Relaxed structures from a DFT study of iPrOH adsorbed on hydroxylated anatase TiO2(001), with 4.7 terminal OH per nm²

They can include metastable forms and reference structures, such as a clean host or a free molecule. Learned potentials proposed many of the starting structures, and made any amorphous part.

A slab (C3H20O79Ti36), relaxed in r2SCAN+rVV10 with the first 63 atoms held:
138
Lattice="11.3252 0 0 0 11.3252 0 0 0 33" pbc="T T F"
H 8.209 0.358 5
H 1.219 0.565 5.51
H 5.074 3.08 5.616
O 7.602 0.597 5.709
H 11.316 2.146 5.725
O 0.296 0.587 5.818
O 3.492 0.589 5.821
H 3.692 1.567 5.768
H 7.426 2.144 5.76
O 11.254 3.138 5.788
O 4.137 3.077 5.883
O 7.269 3.125 5.881
O 0.017 5.879 6.621
O 3.733 5.895 6.627
O 7.56 5.909 6.598
O 11.28 9.149 6.622
O 3.805 9.166 6.598
O 7.571 9.197 6.658
Ti 11.31 4.165 7.205
Ti 3.755 10.856 7.22
Ti 7.536 10.867 7.233
Ti 3.772 4.221 7.28
Ti 7.527 4.213 7.252
Ti 11.322 10.812 7.269
Ti -0.001 7.499 7.414
Ti 3.772 7.538 7.405
Ti 7.549 7.511 7.417
O 9.453 11.131 7.65
O 5.666 11.151 7.643
O 1.909 3.917 7.657
O 9.411 4.004 7.693
O 5.644 4.198 7.778
O 5.663 7.532 7.775
O 9.434 7.519 7.785
O 1.884 7.566 7.78
O 1.871 10.9 7.752
O 3.765 3.738 9.233
O 7.541 3.722 9.218
O 11.323 3.737 9.187
O 7.551 11.246 9.197
O 11.315 11.25 9.237
O 3.781 11.277 9.204
O 3.774 7.502 9.328
O 7.546 7.479 9.333
O 11.324 7.494 9.337
Ti 1.874 3.714 9.639
Ti 9.431 3.734 9.633
Ti 5.655 11.305 9.639
Ti 9.438 11.298 9.65
Ti 5.659 3.75 9.663
Ti 1.887 7.501 9.727
Ti 5.658 7.518 9.728
Ti 9.437 7.51 9.728
Ti 1.89 11.271 9.658
O 1.877 1.839 10.058
O 5.665 1.846 10.059
O 9.434 1.844 10.06
O 1.883 5.615 10.093
O 5.657 5.631 10.125
O 9.435 5.617 10.103
O 1.894 9.389 10.119
O 5.66 9.404 10.093
O 9.427 9.398 10.096
O 5.639 11.284 11.608
O 9.458 11.295 11.641
O 1.909 3.723 11.659
O 5.665 3.72 11.695
O 9.377 3.723 11.66
O 1.874 7.511 11.67
O 5.656 7.522 11.699
O 9.456 7.504 11.698
O 1.869 11.296 11.665
Ti 5.668 9.41 12.034
Ti 5.64 1.828 12.078
Ti 1.881 1.869 12.094
Ti 9.411 1.866 12.08
Ti 1.887 5.614 12.084
Ti 5.669 5.59 12.118
Ti 9.422 5.59 12.116
Ti 1.856 9.414 12.051
Ti 9.482 9.412 12.05
O 3.768 9.414 12.438
O 7.564 9.408 12.426
O 3.754 1.816 12.531
O 7.532 1.773 12.485
O 11.306 1.866 12.502
O 11.321 5.538 12.505
O 3.784 5.63 12.519
O 0.009 9.39 12.479
O 7.533 5.653 12.56
O 5.656 1.492 13.994
O 1.897 6.008 13.973
O 1.881 9.369 14.014
O 9.456 9.429 14.002
O 5.671 9.48 13.987
O 1.871 1.825 14.098
O 9.385 1.82 14.071
O 9.439 5.692 14.071
O 5.633 5.751 14.119
Ti 3.786 9.427 14.337
Ti 7.576 9.401 14.329
Ti 3.772 1.44 14.517
Ti 7.537 1.403 14.461
Ti 11.31 1.557 14.462
Ti 0.002 5.964 14.467
Ti 3.773 6.086 14.471
Ti 0.025 9.38 14.469
Ti 7.555 6.029 14.559
O 11.251 11.213 14.903
O 11.193 7.647 14.997
O 3.824 7.771 15.109
O 7.555 7.752 15.092
O 3.69 11.071 15.138
O 7.606 11.069 15.108
O 4.036 2.484 15.933
O 7.232 2.499 15.922
O 0.357 4.986 15.927
O 3.377 4.976 15.895
H 3.834 3.462 15.993
O 7.583 5.065 16.034
O 11.177 2.492 16.082
H 0.166 4.013 16.07
H 7.531 4.074 16.073
H 2.416 4.936 16.076
H 6.302 2.481 16.208
H 10.363 2.39 16.587
O 0.588 9.509 16.551
H 1.761 7.834 16.65
H 0.874 10.406 16.759
C 1.314 8.525 17.367
H 3.067 9.792 17.474
H 10.858 7.352 17.631
C 2.397 9.243 18.139
C 0.315 7.804 18.239
H 2.994 8.518 18.693
H 0.817 7.009 18.792
H 1.963 9.943 18.859
H 11.185 8.493 18.954

A slab (C3H20O79Ti36), relaxed in r2SCAN+rVV10 with the first 63 atoms held:
138
Lattice="11.3252 0 0 0 11.3252 0 0 0 33" pbc="T T F"
H 8.209 0.358 5
H 1.219 0.565 5.51
H 5.074 3.08 5.616
O 7.602 0.597 5.709
H 11.316 2.146 5.725
O 0.296 0.587 5.818
O 3.492 0.589 5.821
H 3.692 1.567 5.768
H 7.426 2.144 5.76
O 11.254 3.138 5.788
O 4.137 3.077 5.883
O 7.269 3.125 5.881
O 0.017 5.879 6.621
O 3.733 5.895 6.627
O 7.56 5.909 6.598
O 11.28 9.149 6.622
O 3.805 9.166 6.598
O 7.571 9.197 6.658
Ti 11.31 4.165 7.205
Ti 3.755 10.856 7.22
Ti 7.536 10.867 7.233
Ti 3.772 4.221 7.28
Ti 7.527 4.213 7.252
Ti 11.322 10.812 7.269
Ti -0.001 7.499 7.414
Ti 3.772 7.538 7.405
Ti 7.549 7.511 7.417
O 9.453 11.131 7.65
O 5.666 11.151 7.643
O 1.909 3.917 7.657
O 9.411 4.004 7.693
O 5.644 4.198 7.778
O 5.663 7.532 7.775
O 9.434 7.519 7.785
O 1.884 7.566 7.78
O 1.871 10.9 7.752
O 3.765 3.738 9.233
O 7.541 3.722 9.218
O 11.323 3.737 9.187
O 7.551 11.246 9.197
O 11.315 11.25 9.237
O 3.781 11.277 9.204
O 3.774 7.502 9.328
O 7.546 7.479 9.333
O 11.324 7.494 9.337
Ti 1.874 3.714 9.639
Ti 9.431 3.734 9.633
Ti 5.655 11.305 9.639
Ti 9.438 11.298 9.65
Ti 5.659 3.75 9.663
Ti 1.887 7.501 9.727
Ti 5.658 7.518 9.728
Ti 9.437 7.51 9.728
Ti 1.89 11.271 9.658
O 1.877 1.839 10.058
O 5.665 1.846 10.059
O 9.434 1.844 10.06
O 1.883 5.615 10.093
O 5.657 5.631 10.125
O 9.435 5.617 10.103
O 1.894 9.389 10.119
O 5.66 9.404 10.093
O 9.427 9.398 10.096
O 5.65 11.289 11.614
O 9.443 11.296 11.638
O 1.878 3.72 11.675
O 5.669 3.723 11.692
O 9.421 3.725 11.678
O 1.879 7.509 11.673
O 5.662 7.517 11.697
O 9.432 7.509 11.685
O 1.88 11.29 11.651
Ti 1.879 9.409 12.039
Ti 5.66 9.411 12.028
Ti 9.434 9.415 12.029
Ti 5.66 1.836 12.085
Ti 1.877 1.851 12.109
Ti 9.437 1.868 12.094
Ti 1.873 5.605 12.098
Ti 5.67 5.592 12.123
Ti 9.431 5.604 12.125
O 3.769 9.403 12.43
O 7.546 9.407 12.42
O 11.321 9.386 12.43
O 3.769 1.832 12.529
O 7.554 1.804 12.517
O 11.312 1.829 12.543
O 3.776 5.619 12.527
O 11.319 5.593 12.541
O 7.539 5.62 12.573
O 5.667 1.51 14.005
O 1.892 6.012 13.999
O 1.884 9.422 13.994
O 9.432 9.424 13.976
O 5.659 9.465 13.976
O 1.888 1.635 14.07
O 9.415 1.715 14.097
O 5.631 5.787 14.112
O 9.447 5.885 14.062
Ti 3.773 9.414 14.342
Ti 7.546 9.402 14.341
Ti 11.317 9.401 14.352
Ti 3.785 1.399 14.496
Ti 7.551 1.397 14.491
Ti 11.308 1.425 14.531
Ti 0.003 6.086 14.517
Ti 3.772 6.089 14.472
Ti 7.556 6.059 14.558
O 3.804 7.769 15.114
O 7.52 7.778 15.128
O 7.574 11.058 15.129
O 11.312 11.068 15.127
O 11.312 7.79 15.158
O 3.753 11.054 15.152
O 7.256 2.497 15.939
O 3.446 4.944 15.89
O 0.191 5.005 15.896
O 3.952 2.437 15.963
O 0.054 2.456 16.007
H 3.833 3.435 15.966
H 0.063 4.012 15.993
O 7.617 5.054 15.991
H 7.585 4.062 16.062
H 2.517 4.965 16.176
H 6.345 2.47 16.274
H 0.73 2.166 16.724
H 1.846 11.088 16.961
H 2.684 1.931 17.197
O 1.853 1.712 17.663
C 1.843 0.284 17.926
H 3.986 0.165 18.142
H 11.018 0.29 18.063
C 3.085 11.233 18.704
C 0.555 11.31 18.658
H 0.474 10.24 18.851
H 3.103 10.158 18.892
H 0.529 0.516 19.611
H 3.107 0.431 19.662

A slab (C3H20O79Ti36), relaxed in r2SCAN+rVV10 with the first 63 atoms held:
138
Lattice="11.3252 0 0 0 11.3252 0 0 0 33" pbc="T T F"
H 8.209 0.358 5
H 1.219 0.565 5.51
H 5.074 3.08 5.616
O 7.602 0.597 5.709
H 11.316 2.146 5.725
O 0.296 0.587 5.818
O 3.492 0.589 5.821
H 3.692 1.567 5.768
H 7.426 2.144 5.76
O 11.254 3.138 5.788
O 4.137 3.077 5.883
O 7.269 3.125 5.881
O 0.017 5.879 6.621
O 3.733 5.895 6.627
O 7.56 5.909 6.598
O 11.28 9.149 6.622
O 3.805 9.166 6.598
O 7.571 9.197 6.658
Ti 11.31 4.165 7.205
Ti 3.755 10.856 7.22
Ti 7.536 10.867 7.233
Ti 3.772 4.221 7.28
Ti 7.527 4.213 7.252
Ti 11.322 10.812 7.269
Ti -0.001 7.499 7.414
Ti 3.772 7.538 7.405
Ti 7.549 7.511 7.417
O 9.453 11.131 7.65
O 5.666 11.151 7.643
O 1.909 3.917 7.657
O 9.411 4.004 7.693
O 5.644 4.198 7.778
O 5.663 7.532 7.775
O 9.434 7.519 7.785
O 1.884 7.566 7.78
O 1.871 10.9 7.752
O 3.765 3.738 9.233
O 7.541 3.722 9.218
O 11.323 3.737 9.187
O 7.551 11.246 9.197
O 11.315 11.25 9.237
O 3.781 11.277 9.204
O 3.774 7.502 9.328
O 7.546 7.479 9.333
O 11.324 7.494 9.337
Ti 1.874 3.714 9.639
Ti 9.431 3.734 9.633
Ti 5.655 11.305 9.639
Ti 9.438 11.298 9.65
Ti 5.659 3.75 9.663
Ti 1.887 7.501 9.727
Ti 5.658 7.518 9.728
Ti 9.437 7.51 9.728
Ti 1.89 11.271 9.658
O 1.877 1.839 10.058
O 5.665 1.846 10.059
O 9.434 1.844 10.06
O 1.883 5.615 10.093
O 5.657 5.631 10.125
O 9.435 5.617 10.103
O 1.894 9.389 10.119
O 5.66 9.404 10.093
O 9.427 9.398 10.096
O 5.635 11.285 11.61
O 9.463 11.294 11.643
O 1.909 3.722 11.659
O 5.665 3.72 11.694
O 9.376 3.723 11.66
O 1.875 7.511 11.671
O 5.658 7.522 11.698
O 9.451 7.503 11.697
O 1.868 11.296 11.664
Ti 5.666 9.41 12.034
Ti 9.48 9.411 12.05
Ti 5.642 1.83 12.078
Ti 1.883 1.868 12.094
Ti 9.412 1.867 12.078
Ti 1.887 5.613 12.085
Ti 5.668 5.592 12.119
Ti 9.422 5.592 12.118
Ti 1.857 9.414 12.05
O 3.767 9.407 12.44
O 7.562 9.41 12.425
O 3.755 1.816 12.532
O 7.534 1.768 12.482
O 11.307 1.869 12.5
O 11.321 5.54 12.506
O 3.784 5.631 12.518
O 0.009 9.379 12.478
O 7.532 5.649 12.563
O 5.661 1.512 13.999
O 1.898 6.003 13.972
O 1.879 9.397 14.014
O 9.455 9.409 14.002
O 5.669 9.474 13.987
O 1.871 1.815 14.1
O 9.386 1.831 14.07
O 9.44 5.706 14.072
O 5.63 5.764 14.118
Ti 3.784 9.428 14.34
Ti 7.574 9.397 14.328
Ti 3.776 1.442 14.519
Ti 7.541 1.404 14.459
Ti 11.311 1.555 14.457
Ti 0.004 5.965 14.471
Ti 3.769 6.092 14.473
Ti 0.024 9.388 14.467
Ti 7.553 6.03 14.559
O 11.234 11.208 14.881
O 11.217 7.645 15.02
O 3.806 7.776 15.118
O 7.55 7.752 15.097
O 3.71 11.075 15.138
O 7.612 11.069 15.102
O 4.024 2.474 15.947
O 7.253 2.489 15.934
O 0.355 4.973 15.921
O 3.386 4.968 15.886
H 3.835 3.455 15.999
O 7.58 5.058 16.027
O 11.178 2.481 16.084
H 0.168 3.998 16.059
H 7.536 4.066 16.067
H 2.427 4.934 16.075
H 6.327 2.467 16.232
H 10.354 2.398 16.577
O 0.526 9.431 16.564
H 1.556 11.173 16.723
H 0.642 8.537 16.91
C 1.165 10.43 17.418
H 3.012 9.312 17.486
H 10.608 0.095 17.704
C 2.301 9.778 18.17
C 0.11 11.047 18.308
H 2.836 10.527 18.755
H 0.535 0.557 18.868
H 1.926 9.017 18.86
H 11.047 10.312 19.017

A slab (C3H20O79Ti36), relaxed in r2SCAN+rVV10 with the first 63 atoms held:
138
Lattice="11.3252 0 0 0 11.3252 0 0 0 33" pbc="T T F"
H 8.209 0.358 5
H 1.219 0.565 5.51
H 5.074 3.08 5.616
O 7.602 0.597 5.709
H 11.316 2.146 5.725
O 0.296 0.587 5.818
O 3.492 0.589 5.821
H 3.692 1.567 5.768
H 7.426 2.144 5.76
O 11.254 3.138 5.788
O 4.137 3.077 5.883
O 7.269 3.125 5.881
O 0.017 5.879 6.621
O 3.733 5.895 6.627
O 7.56 5.909 6.598
O 11.28 9.149 6.622
O 3.805 9.166 6.598
O 7.571 9.197 6.658
Ti 11.31 4.165 7.205
Ti 3.755 10.856 7.22
Ti 7.536 10.867 7.233
Ti 3.772 4.221 7.28
Ti 7.527 4.213 7.252
Ti 11.322 10.812 7.269
Ti -0.001 7.499 7.414
Ti 3.772 7.538 7.405
Ti 7.549 7.511 7.417
O 9.453 11.131 7.65
O 5.666 11.151 7.643
O 1.909 3.917 7.657
O 9.411 4.004 7.693
O 5.644 4.198 7.778
O 5.663 7.532 7.775
O 9.434 7.519 7.785
O 1.884 7.566 7.78
O 1.871 10.9 7.752
O 3.765 3.738 9.233
O 7.541 3.722 9.218
O 11.323 3.737 9.187
O 7.551 11.246 9.197
O 11.315 11.25 9.237
O 3.781 11.277 9.204
O 3.774 7.502 9.328
O 7.546 7.479 9.333
O 11.324 7.494 9.337
Ti 1.874 3.714 9.639
Ti 9.431 3.734 9.633
Ti 5.655 11.305 9.639
Ti 9.438 11.298 9.65
Ti 5.659 3.75 9.663
Ti 1.887 7.501 9.727
Ti 5.658 7.518 9.728
Ti 9.437 7.51 9.728
Ti 1.89 11.271 9.658
O 1.877 1.839 10.058
O 5.665 1.846 10.059
O 9.434 1.844 10.06
O 1.883 5.615 10.093
O 5.657 5.631 10.125
O 9.435 5.617 10.103
O 1.894 9.389 10.119
O 5.66 9.404 10.093
O 9.427 9.398 10.096
O 5.647 11.289 11.61
O 9.433 11.294 11.635
O 1.863 3.718 11.671
O 5.666 3.72 11.694
O 9.441 3.722 11.68
O 1.898 7.506 11.685
O 5.649 7.521 11.693
O 9.431 7.512 11.681
O 1.885 11.293 11.653
Ti 1.889 9.41 12.039
Ti 5.654 9.412 12.03
Ti 9.425 9.413 12.026
Ti 5.649 1.836 12.084
Ti 1.883 1.858 12.101
Ti 9.426 1.864 12.091
Ti 1.895 5.603 12.116
Ti 5.663 5.595 12.125
Ti 9.431 5.603 12.118
O 3.769 9.419 12.437
O 7.541 9.401 12.423
O 11.321 9.385 12.422
O 3.758 1.839 12.537
O 7.55 1.809 12.506
O 11.311 1.796 12.543
O 0.003 5.605 12.548
O 3.776 5.587 12.544
O 7.549 5.605 12.557
O 5.668 1.482 13.993
O 1.893 5.945 14.046
O 9.446 5.924 14.043
O 1.877 9.448 13.993
O 9.433 9.434 13.973
O 5.657 9.476 13.983
O 1.868 1.711 14.089
O 9.412 1.707 14.089
O 5.656 5.882 14.072
Ti 7.542 9.411 14.347
Ti 11.316 9.417 14.331
Ti 3.772 9.451 14.359
Ti 0.002 1.436 14.505
Ti 3.78 1.441 14.523
Ti 7.542 1.394 14.475
Ti 3.788 6.11 14.519
Ti 7.557 6.086 14.54
Ti 11.323 6.1 14.501
O 3.778 7.803 15.133
O 7.539 7.799 15.147
O 11.322 7.798 15.136
O 7.586 11.064 15.139
O 11.291 11.097 15.103
O 3.735 11.077 15.169
O 4.009 2.529 15.893
O 7.249 2.506 15.921
O 11.262 2.506 16.021
H 3.897 3.528 15.973
H 7.551 4.067 16.013
H 11.307 4.061 15.998
O 0.032 5.061 15.952
O 3.719 5.061 15.975
O 7.611 5.059 15.958
H 6.327 2.491 16.231
H 10.658 2.245 16.725
H 3.067 5.325 16.735
H 1.939 7.649 16.93
H 1.2 5.482 17.218
O 2.007 5.733 17.716
C 1.967 7.17 17.917
H 4.117 7.254 18.035
H 11.147 7.219 18.145
C 3.247 7.548 18.624
C 0.716 7.534 18.687
H 0.661 8.615 18.828
H 3.287 8.628 18.775
H 3.301 7.057 19.598
H 0.72 7.054 19.668
